Relaxed crystal structures

Ba4B11O20F (Cmc21), relaxed in r2SCAN:
{"group": "Cmc2_1", "cell": {"a": 18.841, "b": 10.727, "c": 8.648}, "sites": [["Ba", "4a", 0, 0.0845, 0], ["Ba", "4a", 0, 0.3283, 0.3689], ["Ba", "8b", 0.1728, 0.2519, 0.7037], ["B", "4a", 0, 0.3279, 0.7795], ["B", "8b", 0.0652, 0.4167, 0.0112], ["B", "8b", 0.148, 0.2536, 0.1033], ["B", "8b", 0.1627, 0.0993, 0.3143], ["B", "8b", 0.1798, 0.032, 0.0493], ["B", "8b", 0.19, 0.4671, 0.0295], ["O", "4a", 0, 0.2421, 0.6663], ["O", "4a", 0, 0.4761, 0.0544], ["O", "8b", 0.063, 0.369, 0.8481], ["O", "8b", 0.08, 0.3129, 0.1144], ["O", "8b", 0.1224, 0.4878, 0.5188], ["O", "8b", 0.1425, 0.1435, 0.0029], ["O", "8b", 0.1535, 0.0794, 0.4688], ["O", "8b", 0.1652, 0.0014, 0.214], ["O", "8b", 0.1713, 0.2185, 0.262], ["O", "8b", 0.203, 0.3409, 0.0395], ["O", "8b", 0.2434, 0.4471, 0.5291], ["F", "4a", 0, 0.0888, 0.2957]]}

Be2(BO3)F (Pbca), relaxed in r2SCAN:
{"group": "Pbca", "cell": {"a": 9.484, "b": 12.38, "c": 4.429}, "sites": [["Be", "8c", 0.0032, 0.1907, 0.2695], ["Be", "8c", 0.238, 0.065, 0.2829], ["B", "8c", 0.1086, 0.1112, 0.7804], ["O", "8c", 0.0344, 0.1891, 0.6283], ["O", "8c", 0.1044, 0.1068, 0.0897], ["O", "8c", 0.1894, 0.0381, 0.6248], ["F", "8c", 0.346, 0.1622, 0.2969]]}

NaBe2BO4 (I-42m), relaxed in r2SCAN:
{"group": "I-42m", "cell": {"a": 4.284, "c": 6.639}, "sites": [["B", "2a", 0, 0, 0], ["Na", "2b", 0, 0, 0.5], ["Be", "4d", 0, 0.5, 0.25], ["O", "8i", 0.1931, 0.1931, 0.1373]]}

LiBe2BO4 (I-42m), relaxed in HSE06:
{"group": "I-42m", "cell": {"a": 3.953, "c": 7.067}, "sites": [["B", "2a", 0, 0, 0], ["Li", "2b", 0, 0, 0.5], ["Be", "4d", 0, 0.5, 0.25], ["O", "8i", 0.2109, 0.2109, 0.1265]]}

BeO (F-43m), no spin, relaxed in r2SCAN:
{"group": "F-43m", "cell": {"a": 3.796}, "sites": [["Be", "4a", 0, 0, 0], ["O", "4c", 0.25, 0.25, 0.25]]}

LiBe2BO4 (Pnma), relaxed in r2SCAN:
{"group": "Pmnb", "cell": {"a": 5.63, "b": 9.155, "c": 4.373}, "sites": [["Be", "8d", 0.5002, 0.1639, 0.3132], ["Li", "4c", 0.75, 0.4121, 0.2884], ["B", "4c", 0.25, 0.4056, 0.3111], ["O", "8d", 0.0408, 0.3313, 0.1845], ["O", "4c", 0.25, 0.0665, 0.2516], ["O", "4c", 0.75, 0.1117, 0.1516]]}
